Relaxed structures from a DFT study of interstitial H in amorphous In-Ga-Zn oxide (In:Ga:Zn = 2:3:1)

They can include metastable forms and reference structures, such as a clean host or a free molecule. Learned potentials proposed many of the starting structures, and made any amorphous part.

A periodic cell (Ga36HIn24O102Zn12, charge +1), relaxed in r2SCAN:
175
Lattice="13.0351 0 0 0 13.0351 0 0 0 13.0351" pbc="T T T"
Ga 1.796 1.123 0.08
O 4.284 7.382 0.108
O 11.279 6.87 0.196
Ga 5.55 3.336 0.299
O 3.608 0.934 0.412
O 6.827 4.632 0.453
Ga 3.606 5.666 0.523
Ga 0.083 6.182 0.551
O 5.212 10.125 0.552
O 8.481 10.26 0.905
O 8.399 0.08 0.951
O 12.516 4.317 0.998
In 6.805 11.576 1.024
In 0.622 10.913 1.119
O 8.058 7.523 1.202
O 11.768 9.707 1.26
O 1.949 5.616 1.352
Zn 9.765 6.59 1.356
Ga 12.096 1.168 1.459
O 0.81 1.723 1.525
O 9.566 4.698 1.497
Ga 4.508 8.701 1.504
O 11.975 12.392 1.579
In 10.124 11.49 1.663
O 5.503 2.628 2.01
In 6.559 6.182 1.964
Ga 4.366 1.141 2.096
Zn 7.288 1.336 2.098
In 1.228 3.687 2.099
O 4.581 5.516 2.077
O 5.838 13.006 2.138
O 12.931 6.835 2.503
O 2.969 8.675 2.48
O 11.01 2.132 2.566
O 5.904 8.172 2.605
In 11.14 4.228 2.768
In 8.232 9.046 2.8
O 2.931 2.805 2.938
In 11.614 8.418 2.869
O 1.339 11.346 3.037
In 1.893 7.032 3.058
Zn 4.455 4.014 3.223
O 9.83 7.365 3.204
O 7.231 10.897 3.167
O 10.111 10.08 3.32
O 8.171 2.347 3.411
O 9.531 12.796 3.42
O 3.776 0.322 3.637
O 13.023 4.06 3.73
O 7.264 5.436 3.717
Ga 9.764 1.528 3.793
Zn 5.35 12.103 3.952
In 2.653 10.086 4.081
Ga 2.661 1.562 4.333
O 12.585 9.535 4.279
Ga 8.194 11.975 4.33
O 4.622 10.392 4.434
O 0.933 0.996 4.549
Zn 7.159 3.604 4.463
Zn 5.684 8.793 4.483
O 10.197 4.783 4.643
O 2.338 5.618 4.559
Ga 0.616 12.222 4.552
In 8.755 6.355 4.724
O 7.738 8.53 4.833
O 5.255 3.66 4.881
Ga 11.043 10.581 4.944
Ga 0.632 5.075 5.075
O 2.064 8.266 5.07
O 11.905 12.204 5.102
O 6.792 12.879 5.098
O 10.358 1.938 5.499
O 9.237 11.073 5.622
O 1.855 11.289 5.714
O 5.223 7.399 5.779
O 12.769 6.499 5.866
O 2.772 2.324 6.006
In 0.142 8.602 6.001
Zn 0.63 2.111 6.134
Ga 9.866 3.622 6.079
In 3.254 6.867 6.145
O 8.029 3.755 6.241
Ga 8.199 9.682 6.185
Ga 4.188 3.488 6.298
Zn 11.156 0.409 6.481
O 0.411 4.023 6.576
O 11.445 9.746 6.639
O 6.651 10.663 6.617
O 8.166 6.741 6.737
Ga 6.269 12.564 6.856
O 4.451 12.783 6.903
Ga 3.05 11.563 7.085
O 3.401 4.959 7.156
Ga 6.328 7.109 7.2
H 6.288 10.038 7.277
O 12.665 1.13 7.398
Ga 12.13 5.724 7.443
O 10.746 4.478 7.508
O 5.011 2.72 7.744
O 8.917 9.251 7.838
Zn 10.314 10.846 7.817
O 7.093 0.807 7.877
In 7.057 3.115 7.94
Ga 9.393 7.409 7.91
O 0.835 8.573 7.936
O 9.994 12.701 7.872
O 11.174 7.248 7.993
O 3.546 9.993 7.989
In 1.711 4.168 8.224
O 3.415 7.289 8.243
O 5.986 5.683 8.276
In 3.732 1.225 8.421
O 6.197 8.662 8.355
O 2.428 12.591 8.49
O 9.096 2.421 8.614
Ga 8.735 0.633 8.673
O 1.882 2.219 8.805
O 0.31 5.571 8.864
Ga 4.215 5.747 8.996
Ga 2.377 8.702 8.951
In 12.162 8.913 8.998
Ga 0.302 1.281 9.066
Ga 5.026 9.965 9.082
O 5.961 11.529 9.151
In 10.646 3.466 9.353
O 11.178 10.57 9.532
O 8.765 7.075 9.599
Zn 7.713 8.886 9.577
O 7.023 3.793 9.905
O 2.971 4.596 9.856
O 12.276 2.435 10.036
O 1.699 10.108 10.101
Ga 2.013 11.901 10.139
O 0.429 12.861 10.177
In 7.103 5.82 10.367
O 8.167 0.367 10.506
O 4.057 1.754 10.511
Ga 0.642 6.427 10.497
O 12.203 7.607 10.633
O 2.015 7.677 10.573
Ga 7.004 11.896 10.605
O 4.987 6.154 10.664
O 4.447 9.43 10.797
O 8.036 10.364 10.834
Zn 7.307 2.297 10.992
O 11.027 4.638 10.957
Zn 9.987 10.536 10.98
Ga 3.094 3.258 11.111
In 10.377 6.6 11.156
O 3.496 12.181 11.242
O 6.795 7.926 11.28
Ga 4.955 7.772 11.456
O 10.112 8.741 11.836
Ga 1.449 9.113 11.765
In 12.33 12.362 11.792
Ga 4.67 0.609 11.873
In 12.565 3.442 11.946
O 0.624 5.308 11.912
O 8.601 5.787 11.903
O 1.581 2.553 11.956
O 12.854 10.237 12.039
O 8.857 2.748 12.12
O 5.921 12.166 12.087
Ga 4.047 10.703 12.219
O 10.362 11.979 12.219
In 9.503 0.843 12.413
O 6.033 1.862 12.365
In 8.145 8.76 12.547
O 3.968 4.083 12.636
O 11.609 1.474 12.677
Ga 11.873 8.693 12.694
O 1.082 12.529 12.844
Ga 8.63 4.319 13.014
O 0.598 7.947 13.011
O 2.5 10.025 13.001

A periodic cell (Ga36HIn24O102Zn12, charge +1), relaxed in HSE06:
175
Lattice="13.0351 0 0 0 13.0351 0 0 0 13.0351" pbc="T T T"
Ga 8.616 4.32 -0.001
Ga 1.788 1.127 0.085
O 4.277 7.39 0.115
O 11.262 6.867 0.198
Ga 5.545 3.354 0.305
O 3.6 0.926 0.407
O 6.825 4.639 0.487
Ga 3.605 5.673 0.534
Ga 0.069 6.177 0.544
O 5.164 10.153 0.571
O 8.477 10.275 0.893
O 8.441 0.061 0.953
O 12.511 4.321 0.998
In 6.798 11.571 1.01
In 0.603 10.923 1.139
O 8.059 7.542 1.218
O 1.948 5.616 1.349
O 11.826 9.697 1.259
Ga 12.085 1.176 1.445
Zn 9.758 6.594 1.375
O 0.795 1.738 1.517
O 9.576 4.704 1.498
Ga 4.494 8.705 1.514
O 11.927 12.402 1.551
In 10.068 11.554 1.695
O 5.488 2.622 2
In 6.554 6.197 1.978
Ga 4.389 1.123 2.068
Zn 7.312 1.325 2.106
In 1.209 3.698 2.096
O 4.592 5.511 2.071
O 5.863 13.005 2.13
O 12.941 6.858 2.479
O 2.962 8.66 2.498
O 11.013 2.132 2.578
O 5.893 8.17 2.593
In 11.135 4.218 2.766
In 8.256 9.064 2.797
O 2.899 2.837 2.942
In 11.628 8.428 2.856
In 1.882 7.027 3.054
O 7.251 10.899 3.149
O 1.328 11.329 3.054
Zn 4.446 4.004 3.216
O 9.847 7.392 3.213
O 10.124 10.104 3.288
O 8.172 2.353 3.416
O 9.508 12.816 3.446
O 3.781 0.341 3.607
O 13.013 4.103 3.714
O 7.285 5.458 3.712
Ga 9.763 1.542 3.805
Zn 5.334 12.108 3.949
In 2.644 10.073 4.093
Ga 2.665 1.573 4.308
O 12.577 9.512 4.283
Ga 8.183 11.968 4.34
O 4.613 10.387 4.397
Zn 7.167 3.627 4.471
Zn 5.684 8.791 4.469
O 0.956 0.987 4.568
O 10.183 4.79 4.636
O 2.33 5.645 4.561
Ga 0.632 12.22 4.57
In 8.765 6.375 4.713
O 7.742 8.544 4.815
O 5.26 3.69 4.877
Ga 11.05 10.576 4.932
Ga 0.644 5.066 5.082
O 2.058 8.271 5.09
O 11.92 12.19 5.107
O 6.777 12.855 5.103
O 10.361 1.945 5.502
O 9.235 11.053 5.601
O 1.884 11.298 5.716
O 5.21 7.42 5.79
O 12.785 6.486 5.877
O 2.81 2.317 5.982
In 0.128 8.585 6
Ga 9.87 3.628 6.07
In 3.255 6.869 6.143
Zn 0.701 2.087 6.184
Ga 8.201 9.675 6.181
Ga 4.207 3.491 6.297
O 8.039 3.733 6.258
Zn 11.174 0.415 6.481
O 0.45 4.013 6.574
O 11.425 9.722 6.61
O 8.152 6.753 6.715
O 6.669 10.66 6.653
Ga 6.275 12.555 6.866
O 4.463 12.775 6.928
O 3.412 4.959 7.147
Ga 3.058 11.565 7.101
Ga 6.319 7.13 7.202
H 6.339 10.048 7.34
O 12.687 1.109 7.411
Ga 12.134 5.713 7.44
O 10.772 4.45 7.499
O 5.036 2.701 7.726
O 8.91 9.233 7.828
Zn 10.324 10.835 7.798
O 7.125 0.789 7.87
In 7.083 3.06 7.939
Ga 9.371 7.396 7.907
O 0.803 8.612 7.935
O 9.999 12.689 7.856
O 11.149 7.225 7.954
O 3.539 9.998 8.009
In 1.731 4.19 8.225
O 3.38 7.285 8.237
O 5.976 5.725 8.292
In 3.739 1.238 8.417
O 6.192 8.679 8.366
O 2.448 12.603 8.499
O 9.117 2.401 8.649
Ga 8.759 0.616 8.684
O 1.887 2.229 8.749
O 0.309 5.563 8.859
Ga 2.349 8.707 8.943
Ga 4.214 5.771 9.006
In 12.116 8.86 8.979
Ga 0.322 1.284 9.073
Ga 5.013 9.967 9.105
O 5.957 11.519 9.179
In 10.675 3.454 9.336
O 11.167 10.522 9.506
O 8.758 7.059 9.597
Zn 7.712 8.878 9.587
O 2.997 4.583 9.85
O 7.038 3.79 9.875
O 12.301 2.446 10.029
O 1.743 10.123 10.117
Ga 2.039 11.91 10.139
O 0.464 12.879 10.201
In 7.101 5.811 10.346
O 8.173 0.363 10.502
O 4.034 1.738 10.507
Ga 0.609 6.423 10.5
O 1.96 7.687 10.547
O 12.149 7.562 10.6
Ga 7.014 11.892 10.617
O 5.001 6.17 10.668
O 4.453 9.421 10.823
O 8.041 10.36 10.835
Zn 7.311 2.309 10.994
O 11.004 4.61 10.955
Zn 9.995 10.528 10.971
Ga 3.104 3.258 11.121
In 10.36 6.569 11.18
O 6.814 7.928 11.304
O 3.502 12.171 11.273
Ga 4.983 7.774 11.479
Ga 1.417 9.118 11.749
O 10.11 8.733 11.843
In 12.347 12.337 11.781
Ga 4.673 0.607 11.874
In 12.559 3.439 11.944
O 0.598 5.296 11.904
O 8.583 5.761 11.893
O 1.587 2.552 11.956
O 12.827 10.224 12.004
O 10.378 12.018 12.139
O 5.957 12.199 12.1
O 8.815 2.728 12.182
Ga 3.99 10.675 12.238
O 6.002 1.896 12.344
In 9.516 0.846 12.4
O 3.97 4.101 12.634
In 8.162 8.764 12.556
O 11.599 1.505 12.677
Ga 11.864 8.689 12.696
O 1.054 12.535 12.88
O 0.57 7.918 12.954
O 2.444 10.018 13.014

A periodic cell (Ga36HIn24O102Zn12, charge -1), relaxed in r2SCAN:
175
Lattice="13.0351 0 0 0 13.0351 0 0 0 13.0351" pbc="T T T"
O 0.673 7.919 0.036
Ga 1.694 1.063 0.076
Ga 8.582 4.347 0.175
O 11.301 6.87 0.235
Ga 5.553 3.381 0.341
O 5.598 9.914 0.262
O 3.52 0.883 0.41
O 6.754 4.747 0.511
Ga 3.581 5.668 0.532
Ga 0.105 6.187 0.624
O 8.504 0.053 0.794
O 8.538 10.27 0.93
In 6.849 11.565 0.957
O 12.529 4.356 1.061
Ga 4.33 8.802 1.207
In 0.285 11.104 1.22
O 8.034 7.58 1.332
O 11.692 9.696 1.252
O 1.931 5.618 1.379
Zn 9.756 6.665 1.398
Ga 12.039 1.269 1.472
O 0.797 1.683 1.576
O 9.579 4.784 1.636
In 9.999 11.624 1.695
O 11.836 12.517 1.775
Zn 7.414 1.333 1.92
Ga 4.389 1.136 2.032
O 5.494 2.64 2.023
In 6.419 6.321 2.017
O 5.887 13.026 2.037
In 1.226 3.669 2.11
O 4.492 5.521 2.124
O 2.881 8.716 2.397
O 5.659 8.25 2.506
O 12.93 6.887 2.565
O 11.012 2.189 2.677
O 2.931 2.774 2.881
In 11.181 4.268 2.858
In 11.607 8.467 2.922
In 8.266 9.088 2.917
In 1.92 7.039 3.088
O 7.225 10.93 3.14
O 1.205 11.327 3.061
Zn 4.419 3.997 3.244
O 8.124 2.385 3.33
O 9.831 7.407 3.301
O 10.107 10.157 3.378
O 9.43 12.864 3.446
O 3.769 0.28 3.545
O 7.229 5.499 3.705
Ga 9.7 1.592 3.832
O 0.046 4.093 3.777
Zn 5.374 12.102 3.885
In 2.629 10.102 4.009
Ga 2.631 1.506 4.243
Zn 7.111 3.625 4.395
Zn 5.594 8.782 4.414
O 12.475 9.515 4.438
O 4.578 10.435 4.445
Ga 8.186 11.941 4.377
O 0.918 0.953 4.586
O 2.352 5.637 4.604
Ga 0.528 12.203 4.603
In 8.802 6.231 4.735
O 10.256 4.721 4.751
O 5.228 3.723 4.911
O 7.586 8.644 4.913
O 2.08 8.291 5.059
Ga 10.967 10.56 5.097
O 6.778 12.884 5.058
Ga 0.665 5.074 5.162
O 11.825 12.192 5.176
O 10.252 1.912 5.558
O 5.202 7.345 5.731
O 9.142 11.01 5.714
O 1.809 11.255 5.686
O 2.748 2.378 5.842
O 12.825 6.53 5.949
In 0.225 8.641 6.102
Zn 0.729 2.095 6.213
O 7.987 3.888 6.158
In 3.242 6.881 6.191
Ga 4.113 3.515 6.299
Ga 9.817 3.575 6.257
Ga 7.946 9.732 6.378
Zn 11.092 0.418 6.534
O 0.39 4.024 6.649
O 8.255 6.751 6.708
Ga 6.257 12.599 6.811
O 4.428 12.842 6.769
O 11.535 9.85 6.867
O 6.478 10.72 6.877
Ga 3.093 11.544 6.976
Ga 6.38 6.967 7.086
O 3.29 4.939 7.206
O 12.626 1.128 7.413
Ga 12.122 5.747 7.503
O 10.753 4.51 7.617
O 4.973 2.766 7.744
O 7.029 0.894 7.808
O 3.637 9.961 7.808
In 6.994 3.305 7.886
Ga 9.409 7.44 7.944
O 8.926 9.286 7.941
O 11.198 7.312 8.038
O 0.966 8.659 8.024
Zn 10.272 10.864 7.99
O 9.938 12.708 7.955
O 5.982 5.463 8.066
O 9.139 2.513 8.244
O 3.482 7.269 8.271
O 6.331 8.412 8.305
In 3.837 1.166 8.4
In 1.585 4.143 8.388
Ga 5.402 10.033 8.363
O 2.52 12.525 8.43
O 1.977 2.14 8.505
Ga 8.669 0.763 8.612
Ga 4.239 5.635 8.9
O 0.35 5.728 8.894
Ga 0.397 1.332 9.018
Ga 2.592 8.768 9.033
In 12.229 8.968 9.006
O 5.777 11.637 9.205
In 10.681 3.278 9.397
O 8.809 6.978 9.623
Zn 7.676 8.778 9.663
O 12.702 2.836 9.814
O 11.298 10.651 9.753
O 7.217 3.756 9.927
O 2.975 4.552 9.9
Ga 2.155 11.889 10.081
O 0.595 12.942 10.143
O 1.774 10.119 10.176
O 8.051 0.441 10.425
H 10.318 1.61 10.467
O 3.984 1.714 10.499
In 7.196 5.756 10.49
O 5.093 6.074 10.517
Ga 0.683 6.517 10.548
O 4.546 9.331 10.477
Ga 6.969 11.937 10.518
O 2.12 7.683 10.636
O 12.209 7.681 10.701
O 7.971 10.381 10.803
O 10.952 4.561 10.984
Zn 7.276 2.28 11.099
Zn 9.88 10.507 11.098
Ga 3.109 3.238 11.171
In 10.396 6.561 11.192
Ga 4.936 7.72 11.277
O 6.822 7.834 11.298
O 3.504 12.141 11.286
In 12.375 11.958 11.366
Ga 4.594 0.588 11.885
In 12.588 3.503 11.943
O 0.604 5.359 11.933
O 10.046 8.71 11.894
Ga 1.655 9.074 11.902
Ga 4.414 10.609 11.891
O 1.581 2.552 12.003
O 8.649 5.784 12.047
O 5.901 12.167 12.043
In 9.688 0.949 12.198
O 13.032 10.133 12.152
O 10.497 12.009 12.182
O 5.895 1.889 12.371
O 8.55 2.662 12.571
In 8.017 8.772 12.644
O 3.959 4.088 12.66
Ga 11.919 8.638 12.696
O 11.612 1.744 12.768
O 0.881 12.508 12.818
O 3.048 9.78 12.912
O 4.318 7.285 13.011

A periodic cell (Ga36HIn24O102Zn12, charge -1), relaxed in HSE06:
175
Lattice="13.0351 0 0 0 13.0351 0 0 0 13.0351" pbc="T T T"
Ga 1.688 1.072 0.07
Ga 8.572 4.338 0.186
O 11.294 6.875 0.236
Ga 5.538 3.392 0.326
O 5.531 9.965 0.314
O 3.514 0.873 0.397
O 6.752 4.745 0.523
Ga 3.576 5.667 0.529
Ga 0.099 6.181 0.617
O 8.519 0.046 0.797
O 8.542 10.284 0.915
In 6.844 11.556 0.949
O 12.524 4.365 1.068
Ga 4.303 8.8 1.217
In 0.269 11.132 1.23
O 11.738 9.691 1.252
O 1.93 5.617 1.379
Zn 9.756 6.659 1.412
O 8.04 7.598 1.356
Ga 12.036 1.281 1.482
O 0.791 1.705 1.562
O 9.582 4.781 1.634
In 9.973 11.658 1.721
O 11.812 12.529 1.766
Zn 7.434 1.324 1.93
Ga 4.41 1.102 1.999
O 5.46 2.629 1.994
In 6.419 6.321 2.024
O 5.911 13.019 2.035
In 1.202 3.683 2.123
O 4.508 5.499 2.098
O 2.859 8.713 2.411
O 12.94 6.911 2.547
O 5.625 8.216 2.493
O 11.02 2.19 2.706
O 2.885 2.818 2.925
In 11.164 4.261 2.858
In 11.63 8.481 2.913
In 8.308 9.106 2.916
In 1.907 7.04 3.078
O 7.253 10.92 3.129
O 1.188 11.317 3.071
Zn 4.42 3.977 3.221
O 8.127 2.387 3.338
O 9.861 7.429 3.3
O 10.13 10.177 3.359
O 3.775 0.303 3.522
O 9.414 12.878 3.466
O 7.257 5.519 3.7
O 0.019 4.139 3.767
Ga 9.698 1.6 3.852
Zn 5.358 12.108 3.894
In 2.615 10.095 4.016
Ga 2.649 1.52 4.248
Zn 7.132 3.65 4.412
Zn 5.606 8.784 4.385
O 4.567 10.425 4.39
Ga 8.177 11.936 4.382
O 12.463 9.493 4.453
O 0.944 0.957 4.594
O 2.329 5.673 4.604
Ga 0.544 12.212 4.615
O 10.229 4.743 4.741
In 8.809 6.277 4.723
O 5.24 3.734 4.889
O 7.609 8.639 4.89
O 2.07 8.301 5.079
Ga 10.979 10.563 5.098
O 6.766 12.86 5.064
Ga 0.656 5.085 5.163
O 11.843 12.188 5.186
O 10.257 1.929 5.57
O 5.209 7.368 5.735
O 9.145 10.993 5.694
O 1.834 11.273 5.681
O 2.809 2.326 5.881
O 12.814 6.517 5.975
In 0.21 8.618 6.106
Zn 0.762 2.079 6.232
Ga 9.82 3.598 6.242
O 7.991 3.868 6.189
In 3.258 6.891 6.169
Ga 4.154 3.513 6.288
Ga 7.952 9.725 6.365
Zn 11.108 0.431 6.546
O 0.439 4.006 6.628
O 8.256 6.762 6.697
O 6.473 10.699 6.845
Ga 6.26 12.586 6.825
O 4.436 12.832 6.793
O 11.525 9.832 6.859
Ga 3.093 11.552 6.989
Ga 6.383 6.968 7.086
O 3.326 4.948 7.167
O 12.661 1.104 7.42
Ga 12.111 5.743 7.527
O 10.776 4.477 7.612
O 4.997 2.757 7.734
O 7.054 0.88 7.792
O 3.631 9.969 7.82
In 7.01 3.281 7.909
O 8.915 9.281 7.93
O 9.937 12.704 7.945
O 11.175 7.297 8.039
Ga 9.388 7.444 7.955
O 0.934 8.66 8.024
Zn 10.279 10.86 7.986
O 5.979 5.468 8.053
O 9.127 2.504 8.296
In 1.652 4.183 8.329
O 3.459 7.265 8.25
O 6.327 8.408 8.314
Ga 5.405 10.026 8.337
In 3.805 1.198 8.371
O 2.519 12.549 8.427
O 1.954 2.178 8.545
Ga 8.673 0.747 8.628
O 0.348 5.682 8.898
Ga 4.265 5.663 8.898
Ga 0.387 1.332 9.039
Ga 2.565 8.757 9.017
In 12.203 8.943 9.003
O 5.819 11.607 9.179
In 10.659 3.281 9.412
O 8.8 6.977 9.634
Zn 7.658 8.778 9.683
O 11.295 10.624 9.741
O 12.614 2.75 9.878
O 7.211 3.769 9.937
O 3.014 4.553 9.869
Ga 2.17 11.888 10.068
O 0.603 12.921 10.14
O 1.8 10.12 10.165
O 8.031 0.425 10.418
H 10.257 1.594 10.496
O 3.971 1.705 10.477
In 7.207 5.757 10.507
O 5.126 6.112 10.506
Ga 0.662 6.501 10.548
O 4.567 9.333 10.521
Ga 6.964 11.92 10.525
O 2.083 7.68 10.607
O 12.187 7.65 10.677
O 7.981 10.376 10.811
O 10.949 4.567 10.975
Zn 7.289 2.271 11.1
Ga 3.109 3.236 11.147
Zn 9.886 10.521 11.104
In 10.397 6.552 11.209
Ga 4.966 7.734 11.309
O 6.847 7.84 11.347
O 3.505 12.138 11.286
In 12.389 11.936 11.352
Ga 4.591 0.59 11.866
In 12.576 3.495 11.944
O 0.587 5.341 11.928
O 10.069 8.715 11.897
Ga 1.645 9.066 11.881
Ga 4.382 10.604 11.917
O 1.585 2.549 11.986
O 5.903 12.174 12.041
O 8.653 5.772 12.054
O 13.031 10.122 12.132
O 10.521 12.034 12.149
In 9.701 0.959 12.208
O 5.868 1.911 12.341
O 8.533 2.65 12.599
O 3.956 4.104 12.633
Ga 11.929 8.636 12.698
In 8.077 8.758 12.656
O 11.586 1.783 12.802
O 0.856 12.519 12.833
O 3.011 9.767 12.914
O 4.297 7.289 13.012
O 0.661 7.894 13.028

A periodic cell (Ga36HIn24O102Zn12, charge -1), relaxed in r2SCAN:
175
Lattice="13.0351 0 0 0 13.0351 0 0 0 13.0351" pbc="T T T"
Ga 1.692 1.073 0.037
O 0.719 7.918 0.087
O 11.334 6.858 0.175
Ga 5.571 3.335 0.301
O 5.617 9.898 0.264
O 3.52 0.9 0.378
O 6.845 4.624 0.497
Ga 3.625 5.641 0.512
Ga 0.119 6.17 0.598
O 8.441 0.08 0.948
O 8.544 10.28 0.908
O 12.548 4.335 1.038
In 6.837 11.556 0.989
O 8.02 7.546 1.2
Ga 4.401 8.762 1.225
O 11.681 9.688 1.25
In 0.288 11.082 1.218
Zn 9.749 6.633 1.269
O 1.979 5.593 1.385
Ga 12.041 1.25 1.471
O 0.792 1.706 1.534
O 9.612 4.732 1.465
In 9.999 11.578 1.798
O 11.825 12.498 1.767
Ga 4.324 1.1 2.036
O 5.481 2.574 1.991
In 6.528 6.246 2.011
Zn 7.272 1.312 2.143
In 1.237 3.67 2.134
O 4.601 5.451 2.064
O 5.817 12.974 2.075
O 2.967 8.684 2.421
O 5.764 8.219 2.508
O 12.926 6.859 2.553
O 11.002 2.177 2.662
In 11.149 4.27 2.779
In 8.22 9.045 2.843
O 2.934 2.754 2.934
In 11.596 8.447 2.909
In 1.906 7.048 3.057
O 9.811 7.421 3.105
O 7.253 10.926 3.136
O 1.213 11.309 3.056
Zn 4.47 3.951 3.21
O 8.133 2.402 3.409
O 10.076 10.134 3.41
O 9.454 12.86 3.514
O 3.739 0.249 3.568
O 0.004 4.089 3.757
O 7.388 5.601 3.752
Ga 9.718 1.594 3.857
Zn 5.362 12.083 3.925
In 2.651 10.096 4.001
Ga 2.651 1.489 4.309
Zn 7.217 3.774 4.45
Zn 5.609 8.739 4.413
O 12.462 9.501 4.426
O 4.598 10.402 4.447
Ga 8.191 11.92 4.404
O 0.919 0.946 4.567
O 10.225 4.762 4.634
O 2.316 5.639 4.573
Ga 0.536 12.184 4.601
In 8.927 6.49 4.818
O 5.287 3.733 4.881
O 7.616 8.637 4.894
O 2.061 8.298 5.036
Ga 0.625 5.086 5.131
Ga 10.966 10.532 5.112
O 6.776 12.867 5.074
O 11.835 12.17 5.173
O 10.335 1.944 5.567
O 5.157 7.348 5.729
O 9.156 11.017 5.746
O 1.827 11.25 5.68
O 2.794 2.299 5.947
O 12.875 6.539 6.008
H 10.169 7.477 5.964
Zn 0.657 2.09 6.146
Ga 9.895 3.663 6.108
In 0.233 8.67 6.104
O 8.059 3.748 6.231
In 3.206 6.879 6.165
Ga 4.176 3.499 6.264
Ga 7.946 9.725 6.362
Zn 11.12 0.403 6.531
O 0.424 3.978 6.588
O 8.072 6.641 6.775
Ga 6.266 12.59 6.843
O 4.438 12.836 6.785
O 11.583 9.851 6.89
O 6.481 10.712 6.877
Ga 3.105 11.541 6.978
O 3.337 4.933 7.131
Ga 6.298 6.964 7.117
O 12.674 1.091 7.397
O 10.781 4.554 7.524
Ga 12.134 5.842 7.56
O 4.987 2.72 7.713
Ga 9.482 7.435 7.696
O 7.099 0.868 7.824
O 3.643 9.976 7.838
In 7.015 3.224 7.914
O 8.94 9.278 7.9
O 0.994 8.619 8.02
Zn 10.286 10.831 7.99
O 10.01 12.695 7.982
O 5.933 5.46 8.118
In 1.688 4.172 8.246
O 3.456 7.244 8.256
O 11.229 7.294 8.29
O 6.289 8.42 8.326
In 3.743 1.207 8.368
Ga 5.413 10.046 8.39
O 2.495 12.539 8.41
O 9.123 2.465 8.575
Ga 8.714 0.691 8.658
O 1.887 2.2 8.732
O 0.346 5.601 8.936
Ga 4.242 5.656 8.943
Ga 2.611 8.752 9.042
Ga 0.309 1.301 9.057
In 12.308 9.004 9.063
O 5.827 11.66 9.2
In 10.655 3.499 9.35
O 8.829 6.978 9.468
Zn 7.758 8.741 9.571
O 11.327 10.671 9.761
O 7.039 3.76 9.916
O 2.978 4.56 9.862
O 12.271 2.429 10.035
Ga 2.164 11.868 10.063
O 0.6 12.885 10.135
O 1.763 10.098 10.17
In 7.188 5.791 10.329
O 8.162 0.383 10.493
O 4.02 1.72 10.483
O 4.539 9.344 10.488
Ga 7.001 11.91 10.54
O 5.079 6.085 10.559
Ga 0.713 6.474 10.556
O 2.143 7.661 10.643
O 12.303 7.713 10.755
O 7.995 10.355 10.776
O 11.082 4.702 10.914
Zn 7.289 2.254 10.999
In 10.381 6.665 11.041
Ga 3.09 3.227 11.119
Zn 9.897 10.51 11.071
O 6.849 7.849 11.224
Ga 4.973 7.739 11.284
O 3.516 12.14 11.269
In 12.377 11.965 11.393
Ga 4.622 0.588 11.86
O 1.552 2.533 11.935
O 0.663 5.316 11.942
O 8.659 5.769 11.884
O 10.065 8.718 11.86
Ga 1.677 9.05 11.916
Ga 4.407 10.607 11.907
In 12.553 3.48 11.96
O 8.808 2.733 12.143
O 10.471 12.033 12.149
O 5.915 12.148 12.051
O 0.017 10.133 12.176
In 9.592 0.87 12.412
O 5.983 1.839 12.356
O 3.97 4.046 12.634
In 8.014 8.805 12.578
Ga 11.951 8.617 12.692
O 11.529 1.708 12.778
O 0.868 12.518 12.837
O 3.056 9.779 12.928
Ga 8.636 4.324 13.02
O 4.349 7.277 13.018
